Relaxed structures from a DFT study of N2 adsorbed on Ir(211) precovered with 11.0 F per nm²

They can include metastable forms and reference structures, such as a clean host or a free molecule. Learned potentials proposed many of the starting structures, and made any amorphous part.

A slab (F12Ir72N2), relaxed in rev-vdW-DF2 with the first 36 atoms held:
86
Lattice="10.5678 0 0 -2.1136 10.3543 0 0 0 25" pbc="T T F"
Ir 9.511 0.863 6
Ir 7.397 2.589 6
Ir 5.284 4.314 6
Ir 3.17 6.04 6
Ir 1.057 7.766 6
Ir -1.057 9.492 6
Ir 3.523 0 6.788
Ir 1.409 1.726 6.788
Ir -0.705 3.451 6.788
Ir 7.75 5.177 6.788
Ir 5.636 6.903 6.788
Ir 3.523 8.629 6.788
Ir 5.988 0.863 7.575
Ir 3.875 2.589 7.575
Ir 1.761 4.314 7.575
Ir -0.352 6.04 7.575
Ir 8.102 7.766 7.575
Ir 5.988 9.492 7.575
Ir 0 0 8.363
Ir 8.454 1.726 8.363
Ir 6.341 3.451 8.363
Ir 4.227 5.177 8.363
Ir 2.114 6.903 8.363
Ir 0 8.629 8.363
Ir 2.466 0.863 9.151
Ir 0.352 2.589 9.151
Ir 8.806 4.314 9.151
Ir 6.693 6.04 9.151
Ir 4.579 7.766 9.151
Ir 2.466 9.492 9.151
Ir 7.045 0 9.938
Ir 4.932 1.726 9.938
Ir 2.818 3.451 9.938
Ir 0.705 5.177 9.938
Ir -1.409 6.903 9.938
Ir 7.045 8.629 9.938
Ir 9.499 0.854 10.684
Ir 7.377 2.578 10.72
Ir 5.278 4.292 10.713
Ir 3.167 6.027 10.688
Ir 1.049 7.753 10.681
Ir -1.067 9.483 10.694
Ir 1.389 1.706 11.503
Ir 9.853 3.428 11.51
Ir 7.74 5.174 11.515
Ir 5.624 6.885 11.512
Ir 3.505 8.609 11.51
Ir 1.398 10.332 11.492
Ir 3.874 2.588 12.314
Ir 1.771 4.293 12.349
Ir -0.344 6.038 12.288
Ir 5.966 9.485 12.307
Ir 5.982 0.864 12.359
Ir 8.109 7.784 12.368
Ir 10.548 0.008 13.029
Ir 2.118 6.887 13.022
Ir 0.008 8.625 13.028
Ir 8.46 1.72 13.053
Ir 6.395 3.518 13.07
Ir 4.224 5.183 13.051
Ir 0.341 2.558 13.805
Ir 8.852 4.328 13.786
Ir 6.704 6.086 13.81
Ir 4.553 7.744 13.794
Ir 2.434 9.465 13.793
Ir 2.429 0.826 13.869
Ir 7.084 0.014 14.588
Ir 4.835 1.64 14.618
Ir 2.887 3.46 14.586
Ir 0.74 5.273 14.577
Ir -1.262 6.912 14.583
Ir 7.032 8.777 14.58
F 6.116 3.21 15.127
F 8.563 3.951 15.648
F 2.033 8.952 15.626
F 0.042 2.19 15.688
F 6.47 5.807 15.698
F 4.249 7.371 15.657
N 2.024 0.343 15.756
F 2.283 4.94 15.931
F 8.54 8.28 15.939
F 5.967 0.757 16.169
F -0.312 6.053 16.231
F 6.129 9.622 16.227
F 3.682 2.541 16.25
N 1.824 0.085 16.816

A slab (F12Ir72N2), relaxed in rev-vdW-DF2 with the first 36 atoms held:
86
Lattice="10.5678 0 0 -2.1136 10.3543 0 0 0 25" pbc="T T F"
Ir 9.511 0.863 6
Ir 7.397 2.589 6
Ir 5.284 4.314 6
Ir 3.17 6.04 6
Ir 1.057 7.766 6
Ir -1.057 9.492 6
Ir 3.523 0 6.788
Ir 1.409 1.726 6.788
Ir -0.705 3.451 6.788
Ir 7.75 5.177 6.788
Ir 5.636 6.903 6.788
Ir 3.523 8.629 6.788
Ir 5.988 0.863 7.575
Ir 3.875 2.589 7.575
Ir 1.761 4.314 7.575
Ir -0.352 6.04 7.575
Ir 8.102 7.766 7.575
Ir 5.988 9.492 7.575
Ir 0 0 8.363
Ir 8.454 1.726 8.363
Ir 6.341 3.451 8.363
Ir 4.227 5.177 8.363
Ir 2.114 6.903 8.363
Ir 0 8.629 8.363
Ir 2.466 0.863 9.151
Ir 0.352 2.589 9.151
Ir 8.806 4.314 9.151
Ir 6.693 6.04 9.151
Ir 4.579 7.766 9.151
Ir 2.466 9.492 9.151
Ir 7.045 0 9.938
Ir 4.932 1.726 9.938
Ir 2.818 3.451 9.938
Ir 0.705 5.177 9.938
Ir -1.409 6.903 9.938
Ir 7.045 8.629 9.938
Ir 9.494 0.854 10.685
Ir 7.369 2.58 10.712
Ir 5.265 4.291 10.742
Ir 3.163 6.013 10.71
Ir 1.053 7.753 10.687
Ir -1.066 9.474 10.678
Ir 1.402 1.695 11.464
Ir 9.838 3.44 11.478
Ir 7.744 5.167 11.509
Ir 5.623 6.902 11.511
Ir 3.506 8.605 11.506
Ir 1.389 10.33 11.496
Ir 5.973 0.859 12.31
Ir 1.776 4.31 12.305
Ir -0.338 6.03 12.349
Ir 8.112 7.772 12.279
Ir 3.867 2.58 12.365
Ir 5.978 9.511 12.353
Ir 10.551 0.012 13.024
Ir 2.111 6.888 13.037
Ir -0.005 8.614 13.013
Ir 8.458 1.726 13.059
Ir 6.402 3.507 13.07
Ir 4.275 5.248 13.073
Ir 0.337 2.548 13.732
Ir 2.41 0.818 13.791
Ir 8.849 4.289 13.802
Ir 6.743 6.098 13.786
Ir 4.576 7.804 13.807
Ir 2.417 9.444 13.875
Ir 7.018 0.107 14.584
Ir 4.837 1.588 14.613
Ir 2.654 3.296 14.624
Ir 0.769 5.127 14.575
Ir -1.392 7.02 14.573
Ir 7.178 8.672 14.575
F 6.093 3.179 15.116
F 3.96 4.876 15.108
F 1.898 0.266 15.605
F 8.654 3.901 15.691
F 6.463 5.737 15.651
F 4.314 7.484 15.701
N 2.034 8.967 15.766
F 0.136 6.606 15.923
F 6.505 10.121 15.896
F 3.683 2.361 16.195
F 8.148 7.815 16.225
F 6.029 0.641 16.277
F 1.476 4.216 16.261
N 1.824 8.736 16.83

A slab (F12Ir72N2), relaxed in rev-vdW-DF2 with the first 36 atoms held:
86
Lattice="10.5678 0 0 -2.1136 10.3543 0 0 0 25" pbc="T T F"
Ir 9.511 0.863 6
Ir 7.397 2.589 6
Ir 5.284 4.314 6
Ir 3.17 6.04 6
Ir 1.057 7.766 6
Ir -1.057 9.492 6
Ir 3.523 0 6.788
Ir 1.409 1.726 6.788
Ir -0.705 3.451 6.788
Ir 7.75 5.177 6.788
Ir 5.636 6.903 6.788
Ir 3.523 8.629 6.788
Ir 5.988 0.863 7.575
Ir 3.875 2.589 7.575
Ir 1.761 4.314 7.575
Ir -0.352 6.04 7.575
Ir 8.102 7.766 7.575
Ir 5.988 9.492 7.575
Ir 0 0 8.363
Ir 8.454 1.726 8.363
Ir 6.341 3.451 8.363
Ir 4.227 5.177 8.363
Ir 2.114 6.903 8.363
Ir 0 8.629 8.363
Ir 2.466 0.863 9.151
Ir 0.352 2.589 9.151
Ir 8.806 4.314 9.151
Ir 6.693 6.04 9.151
Ir 4.579 7.766 9.151
Ir 2.466 9.492 9.151
Ir 7.045 0 9.938
Ir 4.932 1.726 9.938
Ir 2.818 3.451 9.938
Ir 0.705 5.177 9.938
Ir -1.409 6.903 9.938
Ir 7.045 8.629 9.938
Ir 9.503 0.853 10.683
Ir 7.389 2.577 10.697
Ir 5.276 4.304 10.683
Ir 3.161 6.028 10.697
Ir 1.049 7.756 10.682
Ir -1.066 9.48 10.697
Ir 1.391 1.71 11.513
Ir 9.852 3.431 11.512
Ir 7.732 5.162 11.512
Ir 5.625 6.882 11.512
Ir 3.506 8.613 11.511
Ir 1.397 10.334 11.512
Ir 3.867 2.579 12.294
Ir -0.36 6.03 12.294
Ir 5.981 9.482 12.294
Ir 5.99 0.865 12.374
Ir 1.764 4.317 12.374
Ir 8.104 7.769 12.375
Ir 10.565 0.004 13.041
Ir 8.459 1.724 13.04
Ir 6.338 3.456 13.04
Ir 4.232 5.175 13.04
Ir 2.111 6.906 13.039
Ir 0.004 8.627 13.04
Ir 2.457 0.85 13.79
Ir 0.339 2.571 13.811
Ir 8.797 4.302 13.789
Ir 6.679 6.023 13.81
Ir 4.57 7.754 13.789
Ir 2.451 9.472 13.806
Ir 7.158 0.007 14.592
Ir 4.917 1.838 14.593
Ir 2.933 3.459 14.591
Ir 0.69 5.292 14.591
Ir -1.294 6.911 14.591
Ir 7.028 8.742 14.592
F 2.111 0.423 15.636
F 8.449 3.875 15.633
F 4.221 7.326 15.633
F 0.057 2.225 15.683
F 6.396 5.676 15.682
F 2.143 9.085 15.666
F 6.476 1.458 15.896
F 2.231 4.889 15.911
F 8.571 8.341 15.911
F 3.86 2.579 16.245
F -0.364 6.025 16.245
F 5.971 9.474 16.246
N 4.428 0.239 18.22
N 1.455 10.133 18.73

A slab (F12Ir72N2), relaxed in rev-vdW-DF2 with the first 36 atoms held:
86
Lattice="10.5678 0 0 -2.1136 10.3543 0 0 0 25" pbc="T T F"
Ir 9.511 0.863 6
Ir 7.397 2.589 6
Ir 5.284 4.314 6
Ir 3.17 6.04 6
Ir 1.057 7.766 6
Ir -1.057 9.492 6
Ir 3.523 0 6.788
Ir 1.409 1.726 6.788
Ir -0.705 3.451 6.788
Ir 7.75 5.177 6.788
Ir 5.636 6.903 6.788
Ir 3.523 8.629 6.788
Ir 5.988 0.863 7.575
Ir 3.875 2.589 7.575
Ir 1.761 4.314 7.575
Ir -0.352 6.04 7.575
Ir 8.102 7.766 7.575
Ir 5.988 9.492 7.575
Ir 0 0 8.363
Ir 8.454 1.726 8.363
Ir 6.341 3.451 8.363
Ir 4.227 5.177 8.363
Ir 2.114 6.903 8.363
Ir 0 8.629 8.363
Ir 2.466 0.863 9.151
Ir 0.352 2.589 9.151
Ir 8.806 4.314 9.151
Ir 6.693 6.04 9.151
Ir 4.579 7.766 9.151
Ir 2.466 9.492 9.151
Ir 7.045 0 9.938
Ir 4.932 1.726 9.938
Ir 2.818 3.451 9.938
Ir 0.705 5.177 9.938
Ir -1.409 6.903 9.938
Ir 7.045 8.629 9.938
Ir 9.488 0.858 10.708
Ir 7.38 2.567 10.733
Ir 5.285 4.289 10.707
Ir 3.165 6.026 10.688
Ir 1.047 7.755 10.68
Ir -1.067 9.485 10.689
Ir 1.385 1.701 11.506
Ir 9.86 3.434 11.513
Ir 7.732 5.17 11.513
Ir 5.615 6.878 11.511
Ir 3.506 8.607 11.501
Ir 1.394 10.33 11.495
Ir 5.975 0.853 12.339
Ir 3.854 2.586 12.275
Ir -0.345 6.05 12.284
Ir 5.983 9.464 12.28
Ir 1.776 4.313 12.363
Ir 8.1 7.774 12.362
Ir 4.225 5.158 13.036
Ir 2.114 6.889 13.01
Ir -0.013 8.624 13.011
Ir 8.431 10.348 13.036
Ir 8.506 1.777 13.075
Ir 6.383 3.513 13.075
Ir 0.386 2.583 13.808
Ir 8.854 4.368 13.783
Ir 6.68 6.072 13.81
Ir 4.545 7.756 13.799
Ir 2.448 9.469 13.812
Ir 2.448 0.814 13.873
Ir 4.86 1.591 14.582
Ir 2.918 3.422 14.576
Ir 0.724 5.321 14.587
Ir -1.276 6.944 14.583
Ir 6.988 8.708 14.576
Ir 4.81 10.25 14.583
F 8.165 1.458 15.143
F 6.146 3.115 15.137
F 4.16 7.229 15.615
F 1.979 8.912 15.628
F 0.125 2.267 15.703
F 8.585 4.039 15.656
F 6.432 5.759 15.691
N 2.032 0.341 15.76
F 2.232 4.873 15.927
F 8.534 8.318 15.948
F 3.779 2.474 16.225
F -0.288 6.119 16.239
F 5.878 9.364 16.207
N 1.815 0.094 16.819

A slab (F12Ir72), relaxed in rev-vdW-DF2 with the first 36 atoms held:
84
Lattice="10.5678 0 0 -2.1136 10.3543 0 0 0 25" pbc="T T F"
Ir 9.511 0.863 6
Ir 7.397 2.589 6
Ir 5.284 4.314 6
Ir 3.17 6.04 6
Ir 1.057 7.766 6
Ir -1.057 9.492 6
Ir 3.523 0 6.788
Ir 1.409 1.726 6.788
Ir -0.705 3.451 6.788
Ir 7.75 5.177 6.788
Ir 5.636 6.903 6.788
Ir 3.523 8.629 6.788
Ir 5.988 0.863 7.575
Ir 3.875 2.589 7.575
Ir 1.761 4.314 7.575
Ir -0.352 6.04 7.575
Ir 8.102 7.766 7.575
Ir 5.988 9.492 7.575
Ir 0 0 8.363
Ir 8.454 1.726 8.363
Ir 6.341 3.451 8.363
Ir 4.227 5.177 8.363
Ir 2.114 6.903 8.363
Ir 0 8.629 8.363
Ir 2.466 0.863 9.151
Ir 0.352 2.589 9.151
Ir 8.806 4.314 9.151
Ir 6.693 6.04 9.151
Ir 4.579 7.766 9.151
Ir 2.466 9.492 9.151
Ir 7.045 0 9.938
Ir 4.932 1.726 9.938
Ir 2.818 3.451 9.938
Ir 0.705 5.177 9.938
Ir -1.409 6.903 9.938
Ir 7.045 8.629 9.938
Ir 9.496 0.855 10.685
Ir 7.377 2.576 10.726
Ir 5.275 4.29 10.712
Ir 3.166 6.028 10.689
Ir 1.05 7.749 10.682
Ir -1.071 9.479 10.693
Ir 1.382 1.718 11.479
Ir 9.848 3.43 11.512
Ir 7.739 5.174 11.518
Ir 5.627 6.884 11.515
Ir 3.506 8.607 11.513
Ir 1.408 10.326 11.469
Ir 3.891 2.6 12.305
Ir -0.344 6.033 12.288
Ir 5.965 9.486 12.305
Ir 5.985 0.864 12.376
Ir 1.767 4.298 12.352
Ir 8.114 7.787 12.372
Ir 2.113 6.89 13.026
Ir 0.005 8.642 13.045
Ir 0.003 0.01 13.051
Ir 8.466 1.715 13.059
Ir 6.395 3.518 13.076
Ir 4.223 5.185 13.051
Ir 2.448 0.839 13.73
Ir 0.353 2.538 13.805
Ir 8.851 4.319 13.794
Ir 6.709 6.088 13.814
Ir 4.546 7.74 13.796
Ir 2.413 9.463 13.8
Ir 7.096 -0.001 14.593
Ir 4.774 1.61 14.627
Ir 2.864 3.407 14.581
Ir 0.737 5.274 14.58
Ir -1.253 6.914 14.586
Ir 7.034 8.789 14.582
F 6.064 3.209 15.117
F 1.98 8.983 15.632
F 0.128 2.115 15.686
F 8.568 3.925 15.654
F 6.472 5.803 15.699
F 4.235 7.368 15.658
F 2.282 4.899 15.913
F 8.558 8.304 15.913
F 5.97 0.781 16.141
F -0.308 6.051 16.234
F 6.094 9.577 16.236
F 3.601 2.45 16.25
